Relaxed structures from a DFT study of the Σ67 (776)[1-10] symmetric tilt grain boundary in bcc Ta

They can include metastable forms and reference structures, such as a clean host or a free molecule. Learned potentials proposed many of the starting structures, and made any amorphous part.

The cleaved cell (Ta176, net moment 6.2 μB), relaxed in r2SCAN:
176
Lattice="9.3474 0 0 0 13.5256 0 0 0 38.4641" pbc="T T F"
Ta 7.062 6.395 6.925
Ta 9.337 2.476 7.224
Ta 2.389 11.815 7.508
Ta 6.909 11.862 7.482
Ta 0.016 7.787 7.66
Ta 4.66 7.768 7.662
Ta 2.4 3.676 7.888
Ta 6.921 3.726 7.857
Ta 9.326 13.227 8.093
Ta 4.653 13.393 8.153
Ta 7.001 9.116 8.352
Ta 2.337 9.213 8.404
Ta 9.271 5.09 8.564
Ta 4.745 5.197 8.606
Ta 2.216 1.055 8.891
Ta 7.103 1.084 8.877
Ta 9.334 10.628 9.102
Ta 4.669 10.655 9.065
Ta 2.331 6.534 9.304
Ta 7.009 6.567 9.527
Ta 4.644 2.506 9.569
Ta 9.344 2.543 9.837
Ta 2.341 12.013 10.115
Ta 6.979 12.026 10.064
Ta -0.001 7.983 10.306
Ta 4.659 7.978 10.325
Ta 2.333 3.915 10.537
Ta 6.983 3.918 10.624
Ta 9.323 13.419 10.933
Ta 4.66 13.457 10.903
Ta 6.998 9.403 11.148
Ta 2.331 9.405 11.206
Ta 4.653 5.326 11.418
Ta 9.346 5.348 11.416
Ta 2.334 1.313 11.758
Ta 6.978 1.327 11.77
Ta 4.676 10.828 11.976
Ta 9.318 10.817 11.994
Ta 2.332 6.744 12.2
Ta 6.989 6.752 12.291
Ta 4.665 2.733 12.592
Ta 9.317 2.724 12.616
Ta 2.316 12.222 12.889
Ta 6.998 12.234 12.876
Ta 0.008 8.187 13.096
Ta 4.626 8.201 13.113
Ta 2.325 4.131 13.367
Ta 6.988 4.093 13.448
Ta 0 0.14 13.81
Ta 4.637 0.156 13.765
Ta 6.99 9.537 13.991
Ta 4.703 5.532 14.266
Ta 9.285 5.54 14.265
Ta 2.319 1.524 14.591
Ta 6.99 1.487 14.639
Ta 2.321 9.688 14.55
Ta 4.771 11.084 14.741
Ta 9.211 11.083 14.758
Ta 2.327 6.89 14.899
Ta 6.993 6.932 15.095
Ta 4.668 2.867 15.586
Ta 9.316 2.871 15.593
Ta 2.327 12.526 15.695
Ta 6.988 12.412 15.778
Ta 4.792 8.363 15.889
Ta 9.204 8.362 15.883
Ta 2.321 4.345 16.055
Ta 6.99 4.365 16.208
Ta 9.284 0.06 17.025
Ta 4.707 0.074 17.076
Ta 0.064 5.804 17.225
Ta 4.584 5.799 17.232
Ta 7.001 9.945 17.24
Ta 0.869 10.671 17.231
Ta 3.785 10.677 17.229
Ta 2.32 1.725 17.309
Ta 6.997 1.745 17.314
Ta 2.325 8.126 17.273
Ta 6.998 7.168 17.942
Ta 2.326 4.524 18.624
Ta 7.002 12.578 18.643
Ta 4.666 2.998 18.703
Ta 9.332 2.995 18.703
Ta 2.321 12.668 18.706
Ta 6.999 4.544 18.79
Ta 4.741 8.474 18.78
Ta 9.255 8.474 18.778
Ta 2.323 7.034 19.688
Ta 4.779 11.261 19.666
Ta 9.217 11.257 19.67
Ta 6.997 1.669 19.945
Ta 2.329 1.708 19.977
Ta 2.325 9.869 19.96
Ta 4.762 5.741 20.206
Ta 9.233 5.742 20.205
Ta 6.998 9.638 20.361
Ta 0.006 0.308 20.651
Ta 4.645 0.305 20.657
Ta 2.324 4.328 21.226
Ta 6.998 4.228 21.309
Ta 0.079 8.428 21.479
Ta 4.57 8.426 21.479
Ta 2.324 12.422 21.547
Ta 7 12.396 21.551
Ta 4.65 2.876 21.889
Ta 9.346 2.876 21.887
Ta 6.998 6.983 22.077
Ta 2.324 6.934 22.322
Ta 4.674 11.039 22.436
Ta 9.324 11.04 22.44
Ta 2.324 1.489 22.745
Ta 6.998 1.476 22.745
Ta 4.687 5.551 23.065
Ta 9.309 5.551 23.065
Ta 2.324 9.644 23.267
Ta 6.998 9.587 23.259
Ta 4.663 0.084 23.582
Ta 9.333 0.086 23.581
Ta 2.324 4.088 23.974
Ta 6.998 4.115 23.981
Ta 4.679 8.182 24.215
Ta 9.317 8.183 24.216
Ta 2.323 12.223 24.451
Ta 6.997 12.218 24.463
Ta 4.661 2.688 24.797
Ta 9.334 2.689 24.797
Ta 6.997 6.77 25.021
Ta 2.323 6.761 25.082
Ta 4.65 10.808 25.273
Ta 9.344 10.808 25.275
Ta 2.323 1.295 25.604
Ta 6.997 1.286 25.619
Ta 4.665 5.341 25.891
Ta 9.329 5.341 25.89
Ta 6.997 9.418 26.137
Ta 2.323 9.426 26.157
Ta 4.661 13.414 26.473
Ta 9.332 13.415 26.474
Ta 2.323 3.912 26.78
Ta 6.997 3.913 26.787
Ta 4.659 7.964 27.028
Ta 9.333 7.964 27.028
Ta 2.322 12.017 27.323
Ta 6.996 12.011 27.318
Ta 4.658 2.503 27.628
Ta 9.335 2.504 27.629
Ta 2.323 6.555 27.878
Ta 6.996 6.555 27.865
Ta 4.659 10.613 28.129
Ta 9.333 10.613 28.13
Ta 2.322 1.095 28.433
Ta 6.996 1.091 28.431
Ta 4.662 5.141 28.678
Ta 9.33 5.141 28.679
Ta 2.322 9.175 28.924
Ta 6.996 9.171 28.923
Ta 4.656 13.247 29.457
Ta 9.336 13.247 29.458
Ta 2.322 3.718 29.711
Ta 6.996 3.722 29.709
Ta 4.661 7.772 29.944
Ta 9.33 7.772 29.944
Ta 2.322 11.7 30.137
Ta 6.996 11.7 30.122
Ta 4.659 2.325 30.412
Ta 9.332 2.325 30.413
Ta 2.322 6.378 30.653
Ta 6.995 6.38 30.65
Ta 4.662 10.455 30.898
Ta 9.329 10.455 30.899
Ta 2.322 0.868 31.033
Ta 6.995 0.854 31.025
Ta 4.658 4.984 31.281
Ta 9.333 4.984 31.282
Ta 2.322 9.028 31.534
Ta 6.995 9.019 31.539

The cleaved cell (Ta176, net moment 1 μB), relaxed in r2SCAN:
176
Lattice="9.3474 0 0 0 13.5256 0 0 0 38.4641" pbc="T T F"
Ta 2.337 9.03 7.034
Ta 7.01 9.049 7.031
Ta 4.676 4.988 7.287
Ta 9.345 4.988 7.287
Ta 7.01 0.889 7.536
Ta 2.337 0.87 7.552
Ta 0.01 10.469 7.674
Ta 4.664 10.469 7.674
Ta 2.337 6.389 7.91
Ta 7.01 6.39 7.914
Ta 0 2.332 8.166
Ta 4.674 2.332 8.166
Ta 7.01 11.722 8.425
Ta 2.337 11.714 8.459
Ta 0.007 7.787 8.624
Ta 4.666 7.787 8.624
Ta 2.337 3.734 8.864
Ta 7.01 3.732 8.863
Ta 4.678 13.261 9.134
Ta 9.343 13.261 9.134
Ta 7.01 9.19 9.636
Ta 2.337 9.189 9.661
Ta 0.001 5.154 9.891
Ta 4.673 5.154 9.891
Ta 7.01 1.115 10.144
Ta 2.337 1.11 10.153
Ta 0.005 10.623 10.44
Ta 4.668 10.623 10.44
Ta 2.337 6.568 10.693
Ta 7.01 6.566 10.682
Ta 4.678 2.515 10.955
Ta 9.343 2.515 10.955
Ta 7.01 12.034 11.229
Ta 2.337 12.026 11.271
Ta 0.002 7.98 11.531
Ta 4.672 7.98 11.531
Ta 2.337 3.917 11.782
Ta 7.01 3.927 11.809
Ta 4.679 13.446 12.099
Ta 9.342 13.446 12.099
Ta 7.01 9.43 12.394
Ta 2.337 9.442 12.482
Ta 4.682 5.354 12.67
Ta 9.339 5.354 12.67
Ta 2.337 1.307 12.972
Ta 7.01 1.317 12.991
Ta 4.69 10.83 13.255
Ta 9.331 10.83 13.255
Ta 2.337 6.761 13.479
Ta 7.01 6.768 13.496
Ta 4.682 2.724 13.794
Ta 9.339 2.724 13.794
Ta 2.337 12.217 14.11
Ta 7.01 12.227 14.103
Ta 0.017 8.198 14.346
Ta 4.657 8.198 14.346
Ta 2.337 4.128 14.607
Ta 7.01 4.1 14.645
Ta 0.016 0.149 15.012
Ta 4.658 0.149 15.012
Ta 7.01 9.547 15.27
Ta 4.717 5.543 15.517
Ta 9.304 5.543 15.517
Ta 2.337 1.524 15.833
Ta 2.337 9.671 15.782
Ta 7.01 1.492 15.864
Ta 4.782 11.091 15.999
Ta 9.239 11.091 15.999
Ta 2.337 6.87 16.195
Ta 7.01 6.931 16.337
Ta 4.694 2.863 16.789
Ta 9.327 2.863 16.789
Ta 2.337 12.523 16.914
Ta 7.01 12.421 16.998
Ta 4.803 8.361 17.117
Ta 9.217 8.361 17.117
Ta 2.337 4.307 17.275
Ta 7.01 4.368 17.418
Ta 4.72 0.061 18.279
Ta 9.301 0.061 18.279
Ta 2.337 1.716 18.544
Ta 7.01 1.739 18.54
Ta 0.069 5.803 18.463
Ta 4.604 5.803 18.463
Ta 2.337 8.152 18.528
Ta 7.01 9.944 18.474
Ta 0.879 10.679 18.469
Ta 3.795 10.679 18.469
Ta 7.01 7.156 19.199
Ta 2.337 4.544 19.838
Ta 0.004 3.001 19.918
Ta 4.67 3.001 19.918
Ta 7.01 12.582 19.868
Ta 2.337 12.672 19.938
Ta 7.01 4.526 20.016
Ta 4.756 8.485 20.009
Ta 9.265 8.485 20.009
Ta 2.337 7.035 20.933
Ta 4.8 11.27 20.909
Ta 9.221 11.27 20.909
Ta 2.337 1.719 21.199
Ta 7.01 1.678 21.173
Ta 2.337 9.881 21.2
Ta 4.782 5.744 21.442
Ta 9.239 5.744 21.442
Ta 7.01 9.644 21.606
Ta 0.016 0.323 21.876
Ta 4.658 0.323 21.876
Ta 2.337 4.331 22.43
Ta 7.01 4.244 22.548
Ta 0.095 8.43 22.688
Ta 4.578 8.43 22.688
Ta 2.337 12.432 22.762
Ta 7.01 12.413 22.771
Ta 0.008 2.902 23.097
Ta 4.666 2.902 23.097
Ta 7.01 6.993 23.317
Ta 2.337 6.94 23.567
Ta 4.679 11.043 23.685
Ta 9.342 11.043 23.685
Ta 2.337 1.503 23.952
Ta 7.01 1.496 23.981
Ta 4.707 5.547 24.328
Ta 9.314 5.547 24.328
Ta 2.337 9.644 24.535
Ta 7.01 9.602 24.503
Ta -0.001 0.107 24.8
Ta 4.674 0.107 24.8
Ta 2.337 4.108 25.187
Ta 7.01 4.115 25.257
Ta 4.696 8.187 25.424
Ta 9.325 8.187 25.424
Ta 2.337 12.235 25.641
Ta 7.01 12.247 25.677
Ta 4.677 2.722 25.972
Ta 9.344 2.722 25.972
Ta 7.01 6.784 26.241
Ta 2.337 6.767 26.322
Ta 0.012 10.8 26.516
Ta 4.662 10.8 26.516
Ta 2.337 1.328 26.782
Ta 7.01 1.358 26.843
Ta 4.706 5.341 27.139
Ta 9.315 5.341 27.139
Ta 2.337 9.408 27.383
Ta 7.01 9.39 27.361
Ta 4.688 13.402 27.632
Ta 9.333 13.402 27.632
Ta 2.337 4.006 27.999
Ta 0.026 7.997 28.217
Ta 4.647 7.997 28.217
Ta 7.01 11.995 28.427
Ta 2.337 12.024 28.463
Ta 7.01 3.88 28.571
Ta 0.112 2.47 28.814
Ta 4.562 2.47 28.814
Ta 7.01 6.71 29.128
Ta 2.337 6.638 29.224
Ta 4.681 10.627 29.474
Ta 9.34 10.627 29.474
Ta 2.337 1.025 29.631
Ta 7.01 1.062 29.655
Ta 4.697 5.158 29.886
Ta 9.323 5.158 29.886
Ta 2.337 9.226 30.176
Ta 7.01 9.219 30.208
Ta 0.029 13.31 30.434
Ta 4.645 13.31 30.434
Ta 2.337 3.657 30.598
Ta 4.692 7.825 30.852
Ta 9.329 7.825 30.852
Ta 7.01 11.903 31.019
Ta 2.337 11.808 31.086
Ta 5.642 2.912 31.257
Ta 8.379 2.912 31.257
Ta 7.01 5.257 31.433
